Relaxed surfaces of Ba3AlAs3 (Cmce)

Miller indices refer to the conventional cell with roughly a = 19.9 Å, b = 6.9 Å, c = 13.3 Å. A slab's termination, or an adsorbate's site, needn't be the most stable one. Unless it was free, the lattice is the bulk crystal's, which may come from another functional.

A (001) slab (4 Al, 12 As and 12 Ba atoms), relaxed in r2SCAN+rVV10:
28
Lattice="6.8762 0 0 3.4381 9.9214 0 0 0 26.5416" pbc="T T F"
Ba 5.601 0 7.884
Ba 1.357 3.548 8.284
Ba 4.795 6.373 8.284
As 4.81 3.11 8.438
As 8.248 6.812 8.438
As 2.034 0 8.611
Al 3.432 1.624 9.935
Al 6.87 8.297 9.935
As 4.828 0 11.225
As 2.097 3.11 11.484
As 5.535 6.811 11.484
Ba 5.568 3.473 11.695
Ba 9.006 6.448 11.695
Ba 1.144 0 11.954
Ba 4.582 0 14.588
Ba 2.13 3.473 14.847
Ba 5.568 6.448 14.847
As 5.535 3.11 15.057
As 8.973 6.811 15.057
As 1.39 0 15.316
Al 6.87 1.624 16.607
Al 3.432 8.297 16.607
As 5.472 0 17.931
As 1.372 3.11 18.103
As 4.81 6.812 18.103
Ba 4.795 3.548 18.257
Ba 8.234 6.373 18.257
Ba 2.163 0 18.658

A (100) slab (8 Al, 24 As and 24 Ba atoms), relaxed in r2SCAN+rVV10:
56
Lattice="6.8762 0 0 0 13.3008 0 0 0 32.6919" pbc="T T F"
Ba 1.361 1.796 7.942
Ba 4.799 4.854 7.942
Ba 2.077 8.447 7.942
Ba 5.515 11.505 7.942
As 4.804 1.532 8.278
As 1.366 5.119 8.278
As 5.511 8.182 8.278
As 2.072 11.769 8.278
Al 3.438 0 9.738
Al 0 6.65 9.738
As 2.047 1.296 11.38
Ba 5.724 2.023 11.388
Ba 2.285 4.627 11.388
As 5.485 5.354 11.38
As 1.391 7.946 11.38
Ba 4.591 8.673 11.388
Ba 1.153 11.278 11.388
As 4.829 12.005 11.38
Al 3.438 0 13.021
Al 0 6.65 13.021
As 4.747 1.559 14.491
As 1.309 5.091 14.491
As 5.567 8.21 14.491
As 2.129 11.741 14.491
Ba 1.282 1.733 14.869
Ba 4.72 4.917 14.869
Ba 2.156 8.383 14.869
Ba 5.594 11.568 14.869
Ba 4.72 1.733 17.822
Ba 1.282 4.917 17.822
Ba 5.594 8.383 17.822
Ba 2.156 11.568 17.822
As 1.309 1.559 18.201
As 4.747 5.091 18.201
As 2.129 8.21 18.201
As 5.567 11.741 18.201
Al 0 0 19.671
Al 3.438 6.65 19.671
As 5.485 1.296 21.312
Ba 2.285 2.023 21.304
Ba 5.724 4.627 21.304
As 2.047 5.354 21.312
As 4.829 7.946 21.312
Ba 1.153 8.673 21.304
Ba 4.591 11.278 21.304
As 1.391 12.005 21.312
Al 0 0 22.953
Al 3.438 6.65 22.953
As 1.366 1.532 24.414
As 4.804 5.119 24.414
As 2.072 8.182 24.414
As 5.511 11.769 24.414
Ba 4.799 1.796 24.75
Ba 1.361 4.854 24.75
Ba 5.515 8.447 24.75
Ba 2.077 11.505 24.75
